Relaxed structures from a DFT study of an O vacancy in a stack of amorphous SiO2 between TaN(001) electrodes with 4.0 more O per nm²

They can include metastable forms and reference structures, such as a clean host or a free molecule. Learned potentials proposed many of the starting structures, and made any amorphous part.

A periodic cell (N65O103Si47Ta65), relaxed in r2SCAN:
280
Lattice="11.2093 0 0 0 11.2093 0 0.1542 0.5646 28.8184" pbc="T T T"
N 8.592 2.505 0.013
N 11.159 0.895 0.053
N 1.667 3.362 0.094
N 5.892 4.275 0.078
N 3.272 6.012 0.128
N 7.65 6.929 0.09
Ta 9.893 7.418 0.125
Ta 7.157 9.062 0.119
Ta 9.074 0.358 0.226
Ta 2.107 1.128 0.198
N 8.3 4.805 1.507
Ta 2.528 10.294 2.027
N 6.374 2.082 2.085
N 4.013 4 2.116
N 5.475 6.454 2.107
Ta 0.841 7.627 2.112
Ta 5.207 8.682 2.06
Ta 11.006 0.723 2.226
Ta 4.123 1.801 2.168
N 10.768 2.955 2.219
N 1.14 5.425 2.2
Ta 3.222 6.025 2.24
N 9.812 7.385 2.201
N 3.003 8.17 2.2
Ta 9.458 9.636 2.173
N 4.613 10.842 2.236
Ta 6.744 11.012 2.177
N 8.783 0.578 2.266
N 1.956 1.192 2.325
Ta 8.524 2.766 2.27
Ta 1.84 3.378 2.258
Ta 6.195 4.328 2.252
Ta 7.696 6.712 2.279
N 7.405 8.891 2.304
N 0.418 9.813 2.298
Ta 10.218 5.122 2.35
Ta 6.435 2.272 4.236
N 4.389 1.602 4.345
Ta 10.561 2.992 4.348
Ta 3.752 3.741 4.259
Ta 5.675 6.433 4.276
Ta 9.814 7.118 4.314
N 0.66 7.793 4.339
N 4.997 8.491 4.271
N 2.533 10.309 4.3
N 6.887 11.276 4.317
Ta 9.102 0.314 4.401
N 0.041 0.951 4.383
Ta 8.162 4.718 4.384
Ta 1.334 5.675 4.37
N 3.547 5.924 4.437
N 9.378 9.315 4.393
N 8.51 2.481 4.507
N 1.538 3.475 4.467
N 5.929 4.319 4.529
Ta 2.854 8.048 4.517
Ta 7.17 9.044 4.491
Ta 4.755 10.634 4.487
Ta 2.204 1.355 4.562
N 10.378 5.083 4.606
N 7.733 6.892 4.596
Ta 0.307 9.962 4.553
N 8.869 0.5 6.524
Ta 4.095 1.727 6.532
N 6.311 2.019 6.48
Ta 5.277 8.684 6.509
Ta 2.394 10.173 6.521
Ta 6.753 11.024 6.499
Ta 11.086 0.621 6.557
Ta 1.803 3.275 6.632
N 3.841 3.914 6.551
N 8.114 4.66 6.558
Ta 3.267 6.058 6.589
N 9.973 7.26 6.597
Ta 0.976 7.617 6.568
Ta 9.425 9.549 6.61
N 1.978 1.083 6.699
N 10.757 2.858 6.711
N 1.216 5.441 6.734
N 5.572 6.439 6.686
N 3.152 8.185 6.678
N 7.426 8.841 6.671
N 4.538 10.778 6.653
Ta 8.482 2.607 6.777
Ta 5.93 4.237 6.806
Ta 7.84 6.715 6.838
N 0.334 9.67 6.797
Ta 10.329 5.022 6.921
Ta 6.488 2.275 8.64
Ta 8.962 0.212 8.738
N 11.137 0.724 8.746
N 4.28 1.695 8.665
N 3.385 5.963 8.741
N 5.138 8.571 8.675
N 2.499 10.278 8.707
N 6.788 11.216 8.672
Ta 2.151 1.281 8.845
N 1.775 3.369 8.847
Ta 8.304 4.664 8.798
Ta 9.821 7.213 8.765
N 0.86 7.589 8.76
Ta 2.909 8.147 8.823
N 9.445 9.304 8.787
Ta 4.769 10.679 8.79
N 8.66 2.463 8.931
Ta 4.051 3.892 8.883
Ta 7.251 9.024 8.86
Ta 10.754 2.968 9.001
Ta 5.603 6.371 8.958
N 7.689 6.854 9.038
Ta 0.384 9.853 8.956
N 6.197 4.354 9.062
Ta 1.177 5.38 9.126
N 10.309 5.134 9.26
O 8.707 11.324 10.612
O 2.403 1.147 10.742
O 3.129 8.315 10.696
O 7.033 9.056 10.746
O 4.585 10.884 10.693
O 4.194 3.754 10.832
O 5.192 6.699 10.833
O 0.18 9.524 10.831
O 10.997 2.459 10.936
O 1.541 5.446 11.055
O 9.48 7.677 11.406
Si 3.599 0.546 11.65
O 6.714 3.142 11.726
O 9.128 3.88 11.711
Si 4.181 7.622 11.716
Si 5.096 3.166 12.024
Si 10.451 8.936 12.002
Si 10.05 2.627 12.214
O 7.516 5.708 12.18
Si 8.527 11.213 12.188
Si 6.587 9.201 12.292
O 4.501 1.694 12.365
O 5.048 8.747 12.525
Si 7.764 4.132 12.55
Si 2.06 5.639 12.593
Si 8.447 6.974 12.564
O 8.99 1.453 12.676
O 3.229 6.773 12.706
O 9.568 10.081 12.69
O 7.046 10.722 12.695
O 2.874 10.793 12.737
O 7.496 8.141 13.126
O 0.078 8.318 13.225
O 5.232 4.135 13.32
O 2.73 4.401 13.401
O 0.809 5.908 13.573
O 10.578 2.96 13.733
O 9.454 6.473 13.709
O 8.144 3.839 14.125
Si 10.953 6.972 14.07
Si 2.456 10.74 14.265
Si 4.03 4.409 14.362
O 1.007 11.426 14.747
Si 9.417 3.078 14.89
O 2.024 9.323 15.034
O 3.653 11.379 15.164
O 3.837 3.13 15.323
O 4.542 5.634 15.309
O 8.782 1.725 15.571
O 10.933 7.167 15.658
O 6.231 2.108 15.941
Si 0.97 10.264 15.936
O 10.156 3.813 16.157
O 10.745 9.656 16.374
Si 4.84 2.689 16.507
Si 7.542 1.386 16.551
O 7.142 11.019 16.657
Si 10.363 8.107 16.837
Si 3.51 11.324 16.792
Si 4.916 5.563 16.907
O 1.958 10.867 17.131
O 6.231 6.483 17.244
O 8.8 7.732 17.173
O 4.021 1.568 17.343
O 5.262 4.025 17.328
O 4.581 10.255 17.356
Si 10.874 3.5 17.584
O 3.483 5.86 17.637
O 1.1 4.313 17.717
O 11.04 1.868 17.798
Si 6.138 10.372 17.779
Si 7.346 7.479 17.943
O 7.84 1.881 18.094
O 0.163 7.898 18.064
O 6.64 8.898 18.072
Si 2.347 5.075 18.503
O 9.886 4.003 18.782
Si 0.46 1.136 19.12
O 2.003 1.57 19.102
O 6.241 11.302 19.105
O 3.141 3.947 19.359
Si 7.321 1.243 19.5
O 1.723 6.23 19.451
O 7.618 6.998 19.456
Si 0.452 7.223 19.491
O 0.401 10.756 19.452
O 10.355 6.342 19.773
Si 2.868 2.514 20.057
Si 9.91 4.849 20.155
O 8.516 0.473 20.287
O 4.174 1.634 20.382
O 10.959 1.815 20.418
O 6.597 2.354 20.472
O 0.644 8.387 20.575
O 8.465 5.056 20.884
Si 0.507 9.96 20.885
Si 8.027 6.621 20.97
O 10.97 4.275 21.219
Si 5.357 1.88 21.448
O 1.98 2.817 21.387
Si 0.368 2.818 21.512
O 10.365 10.346 21.699
Si 8.873 10.955 21.689
O 9.192 7.526 21.762
O 1.797 10.305 21.826
O 7.834 9.742 22.023
O 6.905 7.177 22.079
O 6.097 0.74 22.342
O 4.495 2.623 22.638
Si 8.025 8.269 22.649
O 8.653 0.793 22.915
O 11.17 2.311 22.967
Si 2.33 10.286 23.37
Si 7.177 0.995 23.543
O 3.572 11.354 23.483
Si 3.771 1.737 23.831
O 2.884 8.872 23.949
O 2.287 2.1 24.25
O 7.089 2.476 24.2
O 1.006 10.611 24.249
O 8.245 8.384 24.264
Si 0.746 2.477 24.357
O 0.907 4.057 24.653
O 6.836 11.092 24.658
O 5.701 4.614 25.027
O 3.95 6.68 24.979
O 4.695 2.076 25.114
O 5.224 9.029 25.102
Si 3.764 8.29 25.192
Si 6.005 3.034 25.29
O 10.493 5.907 25.306
O 9.72 10.376 25.27
O 11.174 1.473 25.377
Si 11.22 11.052 25.43
Si 8.738 9.149 25.608
Si 6.046 10.237 25.765
Si 0.432 4.905 25.913
Si 4.808 5.657 25.911
Si 9.565 6.375 26.519
O 8.16 5.596 26.569
O 9.502 8.035 26.562
O 7.419 9.581 26.553
O 3.118 8.598 26.658
O 6.564 2.807 26.795
O 1.429 5.807 26.802
O 5.17 11.093 26.777
O 10.979 3.74 26.868
O 3.976 4.659 26.893
O 5.635 6.688 26.881
O 0.523 10.571 26.855
N 10.208 6.002 28.098
Ta 8.049 5.002 28.431
N 2.733 10.881 28.534
N 0.935 8.265 28.63
Ta 2.99 8.76 28.586
Ta 6.475 2.645 28.72
Ta 1.186 6.087 28.749
N 5.196 9.059 28.653
Ta 4.842 11.155 28.726
N 7.013 0.587 28.8
N 4.376 2.205 28.764
Ta 10.886 3.692 28.764
Ta 3.882 4.423 28.807
Ta 5.758 7.081 28.754
N 9.564 10.048 28.8
Ta 0.623 10.416 28.783

A periodic cell (N65O103Si47Ta65), relaxed in r2SCAN:
280
Lattice="11.2093 0 0 0 11.2093 0 0.1542 0.5646 28.8184" pbc="T T T"
N 11.206 0.789 0.038
N 8.59 2.417 0.046
Ta 10.733 2.969 0.004
N 1.683 3.278 0.014
N 6.022 4.224 0.057
N 3.345 5.987 0.083
N 7.713 6.864 0.098
Ta 9.922 7.363 0.078
N 0.897 7.634 0.06
Ta 7.19 8.977 0.086
Ta 9.101 0.258 0.224
Ta 2.226 1.08 0.18
N 10.273 5.128 0.15
N 8.173 4.746 1.597
Ta 5.193 8.63 2.02
Ta 4.152 1.736 2.133
N 6.409 2.054 2.107
N 4.036 3.942 2.092
N 1.118 5.34 2.057
N 5.512 6.406 2.115
Ta 9.553 9.536 2.148
Ta 2.595 10.292 2.055
N 10.81 2.908 2.165
Ta 1.873 3.306 2.204
Ta 3.234 5.971 2.23
N 9.911 7.312 2.241
N 3.04 8.137 2.189
Ta 6.777 10.951 2.189
N 8.826 0.494 2.266
Ta 11.049 0.665 2.251
N 1.978 1.156 2.334
Ta 8.55 2.695 2.273
Ta 6.197 4.279 2.28
Ta 10.175 5.06 2.308
Ta 7.75 6.7 2.317
Ta 0.961 7.528 2.274
N 7.435 8.864 2.257
N 0.531 9.754 2.298
N 4.668 10.801 2.273
N 5.038 8.445 4.246
N 4.429 1.563 4.309
Ta 6.489 2.242 4.275
Ta 10.609 2.993 4.275
Ta 3.791 3.693 4.256
Ta 1.315 5.613 4.264
Ta 5.712 6.377 4.278
Ta 9.833 7.066 4.347
N 2.571 10.274 4.323
N 6.926 11.244 4.33
Ta 9.15 0.253 4.416
N 0.07 0.942 4.396
N 1.583 3.437 4.429
Ta 8.172 4.671 4.41
N 3.544 5.889 4.426
N 0.688 7.77 4.427
N 9.403 9.267 4.38
N 8.588 2.435 4.516
Ta 2.905 8.025 4.548
Ta 7.19 9.007 4.478
Ta 0.327 9.937 4.533
Ta 4.779 10.594 4.501
Ta 2.237 1.319 4.568
N 5.942 4.281 4.556
N 7.749 6.85 4.621
N 10.379 5.048 4.674
N 8.905 0.464 6.534
Ta 4.124 1.697 6.507
N 6.333 1.972 6.48
N 3.867 3.887 6.547
Ta 5.307 8.656 6.497
Ta 2.44 10.191 6.547
Ta 6.796 10.989 6.512
Ta 11.115 0.61 6.564
Ta 1.824 3.24 6.618
N 8.193 4.631 6.584
Ta 3.292 6.048 6.604
N 9.992 7.229 6.64
Ta 1.019 7.58 6.574
Ta 9.464 9.516 6.607
N 2.006 1.078 6.724
N 10.771 2.844 6.724
N 1.265 5.412 6.67
N 5.585 6.409 6.678
N 3.175 8.19 6.692
N 7.46 8.813 6.67
N 4.588 10.757 6.662
Ta 8.477 2.565 6.769
Ta 5.98 4.202 6.803
N 0.379 9.645 6.773
Ta 10.403 5.008 6.936
Ta 7.839 6.686 6.868
N 4.291 1.67 8.65
Ta 6.514 2.247 8.64
Ta 9.005 0.196 8.743
N 3.413 5.936 8.742
N 5.169 8.55 8.672
N 2.521 10.259 8.726
N 6.824 11.187 8.671
N 11.176 0.724 8.759
N 1.796 3.34 8.838
Ta 8.287 4.668 8.803
Ta 9.849 7.164 8.79
N 0.879 7.585 8.764
Ta 2.931 8.117 8.821
N 9.462 9.28 8.788
Ta 4.795 10.649 8.79
Ta 2.163 1.248 8.88
N 8.689 2.463 8.912
Ta 4.073 3.86 8.88
Ta 7.282 8.986 8.877
Ta 0.388 9.839 8.944
Ta 10.778 2.972 9.029
Ta 5.631 6.373 8.96
N 6.199 4.335 9.071
Ta 1.182 5.378 9.075
N 7.72 6.841 9.089
N 10.291 5.097 9.282
O 8.734 11.337 10.617
O 3.164 8.319 10.691
O 4.619 10.861 10.696
O 2.438 1.122 10.764
O 4.21 3.702 10.817
O 5.214 6.687 10.835
O 7.053 9.048 10.757
O 0.203 9.523 10.83
O 11.007 2.467 10.975
O 1.492 5.476 11.022
O 9.515 7.681 11.434
Si 3.64 0.512 11.666
O 6.737 3.159 11.732
O 9.148 3.893 11.748
Si 4.201 7.612 11.714
Si 5.118 3.14 12.018
Si 10.484 8.947 12.014
O 7.541 5.734 12.193
Si 8.549 11.222 12.194
Si 10.063 2.642 12.261
Si 6.606 9.201 12.304
O 4.547 1.662 12.367
Si 2.029 5.652 12.542
O 5.072 8.73 12.534
Si 7.775 4.158 12.562
Si 8.478 6.992 12.593
O 9.007 1.458 12.7
O 3.223 6.762 12.676
O 9.592 10.092 12.692
O 7.064 10.726 12.692
O 2.921 10.766 12.761
O 7.524 8.159 13.148
O 5.206 4.114 13.305
O 2.689 4.366 13.275
O 0.109 8.348 13.251
O 0.83 5.932 13.586
O 9.481 6.502 13.749
O 10.555 2.992 13.793
O 8.123 3.892 14.144
Si 10.985 7 14.099
Si 3.954 4.426 14.273
Si 2.491 10.741 14.29
O 1.015 11.395 14.732
Si 9.384 3.148 14.938
O 4.436 5.71 15.145
O 2.092 9.338 15.105
O 3.663 11.441 15.178
O 3.734 3.199 15.295
O 8.732 1.808 15.624
O 10.98 7.206 15.691
O 6.153 2.179 15.828
Si 1.008 10.281 15.968
O 10.074 3.908 16.219
Si 4.795 2.796 16.441
O 10.819 9.651 16.468
Si 7.441 1.522 16.551
Si 4.833 5.686 16.731
O 7.106 11.149 16.736
O 8.624 7.915 16.804
Si 10.25 8.13 16.801
Si 3.516 11.427 16.807
O 6.087 6.701 17.003
O 1.963 10.974 17.138
O 5.251 4.171 17.184
O 4.026 1.681 17.334
O 4.564 10.358 17.413
O 3.409 5.95 17.467
Si 10.819 3.585 17.635
O 1.041 4.405 17.699
Si 7.268 7.605 17.697
O 10.973 1.945 17.807
Si 6.114 10.488 17.86
O 7.594 2.144 18.07
O 6.633 9.007 18.144
O 10.827 7.728 18.231
Si 2.304 5.214 18.4
O 9.904 4.061 18.902
O 1.964 1.75 19.047
Si 0.465 1.189 19.079
O 7.737 6.887 19.06
O 6.188 11.443 19.17
O 3.122 4.124 19.292
O 1.731 6.453 19.258
O 0.463 10.798 19.369
Si 7.173 1.49 19.502
Si 0.347 7.213 19.569
Si 2.761 2.731 20.026
O 8.495 0.867 20.205
O 10.618 6.14 20.271
O 10.989 1.74 20.437
O 4.015 1.814 20.443
Si 9.803 4.773 20.357
O 6.417 2.529 20.529
O 0.589 8.46 20.538
Si 7.872 6.704 20.653
O 8.283 5.147 20.808
Si 0.446 10.031 20.822
O 1.809 3.138 21.287
O 8.954 7.694 21.437
Si 5.195 2.007 21.517
O 6.636 7.392 21.539
O 7.646 9.954 21.452
O 10.242 10.431 21.52
Si 8.784 11.119 21.476
Si 0.273 2.726 21.596
O 10.447 3.948 21.578
O 1.695 10.356 21.831
Si 7.715 8.506 22.146
O 5.963 0.834 22.34
O 4.312 2.673 22.75
O 8.55 0.753 22.85
O 0.197 1.965 22.997
Si 2.24 10.287 23.368
Si 7.097 1.023 23.499
O 3.421 11.415 23.53
O 7.785 8.723 23.742
O 2.826 8.862 23.909
Si 3.679 1.763 23.98
O 7.082 2.512 24.149
O 0.938 10.541 24.281
Si 0.674 2.319 24.489
O 2.266 2.139 24.642
O 6.738 11.165 24.64
O 0.561 3.913 24.703
O 5.72 4.612 25.02
O 3.939 6.67 24.967
O 5.147 9.06 25.021
O 10.36 5.971 25.113
Si 3.725 8.284 25.141
O 9.66 10.111 25.118
O 4.733 2.055 25.172
Si 8.517 8.94 25.183
Si 6.032 3.032 25.283
O 11.016 1.314 25.446
Si 11.08 10.873 25.429
Si 6.019 10.216 25.717
Si 11.319 4.903 25.877
Si 4.807 5.645 25.894
Si 9.318 6.905 25.933
O 7.385 9.449 26.363
O 3.119 8.568 26.641
O 8.378 5.792 26.689
O 6.646 2.807 26.772
O 1.18 5.753 26.788
O 5.177 11.044 26.784
O 10.647 3.851 26.938
O 3.964 4.642 26.862
O 5.669 6.644 26.858
O 0.403 10.416 26.868
O 10.189 7.74 27.017
Ta 8.302 5.024 28.443
Ta 3.177 8.746 28.558
N 5.295 8.983 28.582
N 2.693 10.779 28.617
N 4.468 2.148 28.719
Ta 6.534 2.651 28.687
Ta 1.388 6.025 28.688
Ta 5.821 6.954 28.747
N 9.499 9.974 28.742
Ta 4.908 11.119 28.737
Ta 3.929 4.335 28.778
Ta 0.483 10.338 28.793
N 7.046 11.752 28.81

A periodic cell (N65O103Si47Ta65), relaxed in r2SCAN:
280
Lattice="11.2093 0 0 0 11.2093 0 0.1542 0.5646 28.8184" pbc="T T T"
N 0 0.787 0.04
Ta 10.734 2.964 0.008
N 1.685 3.278 0.02
N 8.589 2.416 0.052
N 6.026 4.223 0.062
N 3.343 5.983 0.088
N 7.713 6.864 0.103
Ta 9.923 7.364 0.083
N 0.898 7.632 0.064
Ta 7.189 8.975 0.091
Ta 9.102 0.26 0.229
Ta 2.227 1.077 0.184
N 10.273 5.127 0.154
N 8.174 4.745 1.602
Ta 5.193 8.629 2.024
Ta 4.154 1.735 2.138
N 6.41 2.053 2.112
N 4.036 3.941 2.097
N 1.118 5.339 2.061
N 5.513 6.405 2.119
Ta 2.595 10.29 2.058
N 10.81 2.908 2.169
Ta 1.874 3.305 2.208
Ta 3.234 5.969 2.234
N 9.912 7.312 2.245
N 3.04 8.135 2.193
Ta 9.554 9.536 2.155
Ta 6.777 10.951 2.193
N 8.827 0.492 2.274
Ta 11.049 0.664 2.253
N 1.98 1.154 2.338
Ta 8.551 2.694 2.279
Ta 6.197 4.278 2.285
Ta 10.175 5.06 2.313
Ta 7.751 6.7 2.321
Ta 0.961 7.527 2.278
N 7.436 8.864 2.263
N 0.531 9.752 2.304
N 4.667 10.799 2.279
N 4.429 1.563 4.314
Ta 6.489 2.24 4.281
Ta 10.609 2.99 4.28
Ta 3.789 3.692 4.261
Ta 1.315 5.611 4.269
Ta 5.713 6.373 4.282
N 5.039 8.442 4.25
N 2.572 10.272 4.327
N 6.926 11.243 4.335
Ta 9.149 0.252 4.426
N 0.069 0.94 4.399
N 1.583 3.436 4.433
Ta 8.173 4.67 4.414
N 3.545 5.888 4.43
Ta 9.833 7.065 4.35
N 0.687 7.768 4.432
N 9.403 9.265 4.386
N 8.588 2.434 4.522
Ta 7.19 9.007 4.483
Ta 0.328 9.936 4.539
Ta 4.779 10.592 4.506
Ta 2.237 1.317 4.573
N 5.942 4.278 4.561
N 7.749 6.85 4.627
Ta 2.905 8.023 4.552
N 10.379 5.046 4.679
N 8.903 0.464 6.542
Ta 4.123 1.695 6.512
N 6.331 1.971 6.485
Ta 5.306 8.656 6.501
Ta 6.797 10.989 6.518
Ta 11.112 0.609 6.57
Ta 1.824 3.24 6.623
N 3.867 3.886 6.551
N 8.191 4.631 6.588
Ta 3.292 6.048 6.608
N 9.992 7.229 6.645
Ta 1.018 7.579 6.58
Ta 9.462 9.514 6.611
Ta 2.438 10.193 6.552
N 2.003 1.079 6.73
N 10.77 2.843 6.73
N 1.264 5.412 6.676
N 5.584 6.409 6.682
N 3.173 8.192 6.696
N 7.458 8.813 6.676
N 4.588 10.756 6.667
Ta 8.475 2.565 6.775
Ta 5.978 4.201 6.808
N 0.378 9.645 6.78
Ta 10.401 5.006 6.941
Ta 7.838 6.686 6.873
Ta 6.512 2.247 8.646
Ta 9.002 0.196 8.75
N 4.289 1.669 8.655
N 3.412 5.936 8.746
N 5.168 8.549 8.676
N 2.521 10.259 8.731
N 6.822 11.187 8.677
N 11.174 0.722 8.765
N 1.795 3.339 8.843
Ta 8.287 4.668 8.808
Ta 9.847 7.166 8.795
N 0.877 7.583 8.769
Ta 2.929 8.116 8.825
N 9.461 9.282 8.792
Ta 4.793 10.648 8.796
Ta 2.161 1.247 8.886
N 8.688 2.463 8.919
Ta 4.071 3.859 8.885
Ta 7.281 8.985 8.884
Ta 10.778 2.971 9.035
Ta 5.63 6.373 8.964
Ta 0.39 9.837 8.951
N 6.199 4.335 9.076
Ta 1.182 5.377 9.08
N 7.719 6.841 9.095
N 10.291 5.098 9.286
O 8.732 11.338 10.623
O 3.162 8.319 10.695
O 4.616 10.86 10.702
O 2.435 1.12 10.77
O 4.209 3.7 10.821
O 5.212 6.687 10.84
O 7.052 9.048 10.763
O 0.201 9.52 10.836
O 11.007 2.467 10.981
O 1.491 5.475 11.026
O 9.513 7.681 11.442
Si 3.637 0.51 11.672
O 6.736 3.157 11.737
Si 4.199 7.612 11.719
O 9.146 3.893 11.754
Si 5.117 3.138 12.022
Si 10.483 8.947 12.022
O 7.539 5.734 12.199
Si 8.547 11.222 12.201
Si 10.062 2.642 12.267
Si 6.605 9.201 12.31
O 4.545 1.66 12.373
Si 2.028 5.652 12.546
O 5.07 8.73 12.539
Si 7.773 4.157 12.567
Si 8.476 6.991 12.6
O 9.006 1.458 12.707
O 3.221 6.761 12.68
O 9.591 10.093 12.698
O 7.063 10.726 12.698
O 2.917 10.765 12.768
O 7.522 8.158 13.154
O 5.205 4.113 13.308
O 2.687 4.365 13.279
O 0.106 8.348 13.26
O 0.828 5.932 13.589
O 10.554 2.994 13.8
O 9.478 6.502 13.756
Si 10.983 6.998 14.106
O 8.121 3.892 14.15
Si 3.953 4.425 14.276
Si 2.489 10.738 14.297
O 1.011 11.385 14.743
Si 9.384 3.151 14.944
O 4.434 5.711 15.145
O 2.098 9.333 15.114
O 3.66 11.443 15.182
O 3.734 3.199 15.298
O 8.734 1.811 15.631
O 10.981 7.199 15.698
O 6.153 2.177 15.831
Si 1.013 10.272 15.98
O 10.073 3.912 16.226
Si 4.796 2.797 16.444
O 10.83 9.637 16.491
Si 7.443 1.525 16.557
Si 4.834 5.688 16.73
O 7.112 11.151 16.744
O 8.622 7.914 16.804
Si 10.249 8.118 16.812
Si 3.519 11.428 16.811
O 6.085 6.705 16.999
O 1.968 10.971 17.147
O 5.253 4.173 17.184
O 4.027 1.682 17.338
O 4.569 10.361 17.414
O 3.411 5.953 17.467
Si 10.821 3.591 17.641
O 1.045 4.409 17.7
Si 7.266 7.606 17.697
O 10.973 1.951 17.813
Si 6.117 10.49 17.864
O 7.591 2.149 18.075
O 6.635 9.008 18.148
O 10.804 7.696 18.245
Si 2.307 5.218 18.401
O 9.914 4.072 18.912
O 1.964 1.755 19.05
Si 0.467 1.192 19.082
O 7.731 6.882 19.057
O 6.188 11.446 19.175
O 3.124 4.129 19.294
O 1.736 6.46 19.255
O 0.465 10.8 19.369
Si 7.17 1.495 19.506
Si 0.348 7.206 19.581
Si 2.759 2.737 20.03
O 8.494 0.874 20.21
O 10.648 6.127 20.314
O 10.992 1.736 20.443
Si 9.81 4.772 20.373
O 4.011 1.819 20.452
O 6.413 2.533 20.534
O 0.59 8.464 20.535
Si 7.87 6.707 20.651
O 8.288 5.153 20.812
Si 0.447 10.034 20.823
O 1.802 3.149 21.287
O 8.955 7.702 21.424
Si 5.192 2.011 21.524
O 6.637 7.394 21.54
O 7.645 9.96 21.454
O 10.242 10.434 21.519
Si 8.784 11.124 21.478
Si 0.272 2.721 21.603
O 10.429 3.928 21.594
O 1.695 10.356 21.833
Si 7.718 8.51 22.143
O 5.961 0.838 22.345
O 4.31 2.677 22.758
O 8.551 0.755 22.854
O 0.213 1.954 23.002
Si 2.239 10.287 23.371
Si 7.098 1.025 23.503
O 3.416 11.419 23.535
O 7.789 8.72 23.74
O 2.828 8.863 23.912
Si 3.679 1.766 23.988
O 7.085 2.513 24.154
O 0.936 10.538 24.283
Si 0.677 2.316 24.496
O 6.74 11.165 24.643
O 2.27 2.145 24.658
O 0.553 3.91 24.703
O 5.721 4.611 25.024
O 3.94 6.67 24.971
O 5.148 9.059 25.024
O 10.358 5.968 25.119
Si 3.727 8.283 25.143
O 9.66 10.109 25.121
O 4.737 2.053 25.177
Si 8.518 8.937 25.183
Si 6.035 3.032 25.289
Si 11.081 10.87 25.433
O 11.018 1.311 25.451
Si 6.021 10.215 25.72
Si 11.317 4.898 25.881
Si 4.808 5.644 25.898
Si 9.317 6.903 25.939
O 7.386 9.446 26.364
O 3.12 8.566 26.644
O 8.378 5.791 26.696
O 6.648 2.808 26.778
O 1.179 5.748 26.791
O 5.179 11.042 26.788
O 10.646 3.847 26.942
O 3.966 4.641 26.866
O 5.67 6.642 26.862
O 0.403 10.411 26.872
O 10.189 7.74 27.021
Ta 8.308 5.021 28.45
Ta 3.177 8.744 28.561
N 5.294 8.981 28.586
N 2.694 10.777 28.619
N 4.467 2.144 28.721
Ta 6.529 2.647 28.693
Ta 1.386 6.022 28.691
N 9.499 9.975 28.75
Ta 4.909 11.118 28.741
Ta 3.934 4.333 28.782
Ta 5.822 6.953 28.751
Ta 0.486 10.336 28.797
N 7.047 11.751 28.814
